Relaxed surfaces of BaHf4N6 (C2/m)

Miller indices refer to the conventional cell with roughly a = 18.3 Å, b = 3.2 Å, c = 5.6 Å, beta = 107.7°. A slab's termination, or an adsorbate's site, needn't be the most stable one. Unless it was free, the lattice is the bulk crystal's, which may come from another functional.

A (100) slab (4 Ba, 16 Hf and 24 N atoms), relaxed in r2SCAN:
44
Lattice="6.4627 0 0 3.1352 5.6513 0 0 0 33.9888" pbc="T T F"
Ba 9.495 5.591 8.239
N 1.452 0.855 10.048
N 4.796 0.855 10.043
N 3.074 3.779 10.043
N 6.304 3.712 10.155
Hf 3.122 1.838 10.889
Hf 6.347 1.877 11.059
Hf 4.72 4.64 11.059
Hf 7.894 4.648 11.091
N 4.68 2.756 12.446
N 7.965 2.764 12.419
N 6.281 5.625 12.419
N 9.481 5.583 12.511
Hf 1.487 0.876 13.808
Hf 6.276 3.695 13.846
Hf 4.737 0.887 13.913
Hf 3.074 3.712 13.913
N 6.366 1.852 14.791
N 4.708 4.668 14.791
N 3.071 1.808 14.874
N 7.863 4.63 14.871
Ba 7.847 2.712 16.994
Ba 6.178 5.546 16.994
N 1.355 0.798 19.115
N 6.161 3.628 19.118
N 4.523 0.755 19.198
N 2.854 3.589 19.198
Hf 6.152 1.719 20.075
Hf 4.488 4.545 20.075
Hf 7.749 4.563 20.143
Hf 2.94 1.731 20.181
N 4.543 2.675 21.478
N 9.344 5.502 21.543
N 7.744 2.633 21.57
N 6.059 5.494 21.57
Hf 4.543 0.73 22.929
Hf 2.842 3.618 22.929
Hf 6.131 3.61 22.898
Hf 1.305 0.768 23.1
N 7.721 4.546 23.834
N 2.974 1.751 23.941
N 6.094 1.751 23.946
N 4.488 4.479 23.946
Ba 4.53 2.667 25.75

A (100) slab (2 Ba, 8 Hf and 12 N atoms), relaxed in r2SCAN with the first 9 atoms held:
22
Lattice="3.2791 0 0 0 5.569 0 0 0 31.8652" pbc="T T F"
N 1.64 2.704 12.416
N 0 5.433 12.478
Hf 0 1.724 13.827
Hf 1.64 4.534 13.91
N 1.64 0.86 14.789
N 0 3.563 14.871
Ba 1.64 2.569 16.994
N 0 1.574 19.118
N 1.64 4.277 19.2
Ba 0 5.566 8.114
N 1.64 4.582 9.98
N 0 1.697 10.104
Hf 0 3.593 11.017
Hf 1.64 0.844 11.109
Hf 1.64 0.599 20.114
Hf 0 3.413 20.22
N 1.64 2.448 21.502
N 0 5.272 21.463
Hf 0 1.499 23.016
Hf 1.64 4.285 23.047
N 1.64 0.594 23.815
N 0 3.377 23.812
